Relaxed structures from a DFT study of CCCHCHCCC adsorbed on Mo(110)

They can include metastable forms and reference structures, such as a clean host or a free molecule. Learned potentials proposed many of the starting structures, and made any amorphous part.

A slab (C7H2Mo64), relaxed in rev-vdW-DF2 with the first 32 atoms held:
73
Lattice="10.9074 0 0 -3.6358 10.2836 0 0 0 22.5" pbc="T T F"
Mo 0 0 6
Mo 2.727 0 6
Mo 5.454 0 6
Mo 8.181 0 6
Mo -0.909 2.571 6
Mo 1.818 2.571 6
Mo 4.545 2.571 6
Mo 7.272 2.571 6
Mo -1.818 5.142 6
Mo 0.909 5.142 6
Mo 3.636 5.142 6
Mo 6.363 5.142 6
Mo -2.727 7.713 6
Mo 0 7.713 6
Mo 2.727 7.713 6
Mo 5.454 7.713 6
Mo 0.909 1.285 8.226
Mo 3.636 1.285 8.226
Mo 6.363 1.285 8.226
Mo 9.089 1.285 8.226
Mo 0 3.856 8.226
Mo 2.727 3.856 8.226
Mo 5.454 3.856 8.226
Mo 8.181 3.856 8.226
Mo -0.909 6.427 8.226
Mo 1.818 6.427 8.226
Mo 4.545 6.427 8.226
Mo 7.272 6.427 8.226
Mo -1.818 8.998 8.226
Mo 0.909 8.998 8.226
Mo 3.636 8.998 8.226
Mo 6.363 8.998 8.226
Mo 0.017 0.003 10.44
Mo 3.634 5.117 10.437
Mo -1.805 5.166 10.436
Mo -2.716 7.734 10.435
Mo 1.798 10.274 10.433
Mo 2.734 0.01 10.465
Mo -0.909 2.569 10.473
Mo 1.82 2.564 10.459
Mo 4.564 2.566 10.476
Mo 7.265 2.575 10.474
Mo 0.909 5.137 10.458
Mo 6.367 5.145 10.516
Mo 0.002 7.715 10.454
Mo 2.719 7.714 10.469
Mo 5.465 7.708 10.479
Mo 4.547 10.28 10.498
Mo 0.909 1.243 12.604
Mo 3.611 1.291 12.596
Mo 6.354 1.279 12.642
Mo 0.041 3.839 12.599
Mo 8.257 3.809 12.63
Mo 2.712 3.856 12.597
Mo -0.93 6.402 12.595
Mo 1.779 6.42 12.588
Mo 4.424 6.452 12.632
Mo -1.789 8.97 12.594
Mo 0.887 9.013 12.605
Mo 9.204 1.216 12.698
Mo 7.37 6.378 12.703
Mo 6.361 8.945 12.669
Mo 3.513 9.055 12.683
Mo 5.396 3.886 12.782
C 7.891 2.102 13.964
C 4.812 8.15 13.979
C 6.899 3.036 14.204
C 6.031 5.828 14.244
C 5.825 7.226 14.155
C 5.926 3.5 15.132
C 5.463 4.825 15.096
H 5.439 2.789 15.806
H 4.637 5.101 15.76

A slab (C7H2Mo64), relaxed in rev-vdW-DF2 with the first 32 atoms held:
73
Lattice="10.9074 0 0 -3.6358 10.2836 0 0 0 22.5" pbc="T T F"
Mo 0 0 6
Mo 2.727 0 6
Mo 5.454 0 6
Mo 8.181 0 6
Mo -0.909 2.571 6
Mo 1.818 2.571 6
Mo 4.545 2.571 6
Mo 7.272 2.571 6
Mo -1.818 5.142 6
Mo 0.909 5.142 6
Mo 3.636 5.142 6
Mo 6.363 5.142 6
Mo -2.727 7.713 6
Mo 0 7.713 6
Mo 2.727 7.713 6
Mo 5.454 7.713 6
Mo 0.909 1.285 8.226
Mo 3.636 1.285 8.226
Mo 6.363 1.285 8.226
Mo 9.089 1.285 8.226
Mo 0 3.856 8.226
Mo 2.727 3.856 8.226
Mo 5.454 3.856 8.226
Mo 8.181 3.856 8.226
Mo -0.909 6.427 8.226
Mo 1.818 6.427 8.226
Mo 4.545 6.427 8.226
Mo 7.272 6.427 8.226
Mo -1.818 8.998 8.226
Mo 0.909 8.998 8.226
Mo 3.636 8.998 8.226
Mo 6.363 8.998 8.226
Mo 8.194 0.017 10.429
Mo -2.693 7.728 10.436
Mo 5.442 7.738 10.44
Mo 0.006 0.007 10.453
Mo -0.906 2.567 10.463
Mo 1.818 2.564 10.461
Mo 4.549 2.555 10.452
Mo 7.265 2.565 10.458
Mo 0.886 5.132 10.457
Mo 3.623 5.116 10.459
Mo 6.366 5.127 10.464
Mo 9.079 5.156 10.498
Mo 0.028 7.704 10.473
Mo 2.712 7.722 10.46
Mo -0.898 10.282 10.478
Mo 1.827 10.282 10.487
Mo 0.91 1.285 12.614
Mo 3.668 1.314 12.61
Mo 6.368 1.29 12.591
Mo 9.096 1.27 12.597
Mo 0.075 3.799 12.597
Mo 2.751 3.822 12.602
Mo 4.487 6.396 12.565
Mo 7.15 6.589 12.618
Mo -1.822 8.997 12.579
Mo 3.642 8.999 12.636
Mo 6.362 9.046 12.601
Mo 8.222 3.778 12.655
Mo 5.492 3.94 12.727
Mo 1.802 6.37 12.672
Mo 0.851 9.002 12.739
Mo -1.012 6.315 12.766
C 8.443 5.479 14.006
C 2.201 8.071 13.966
C 7.116 5.03 14.132
C 3.346 7.275 14.23
C 5.798 5.647 14.262
C 5.202 6.198 15.469
C 4.042 6.935 15.463
H 5.708 6.013 16.424
H 3.648 7.322 16.409
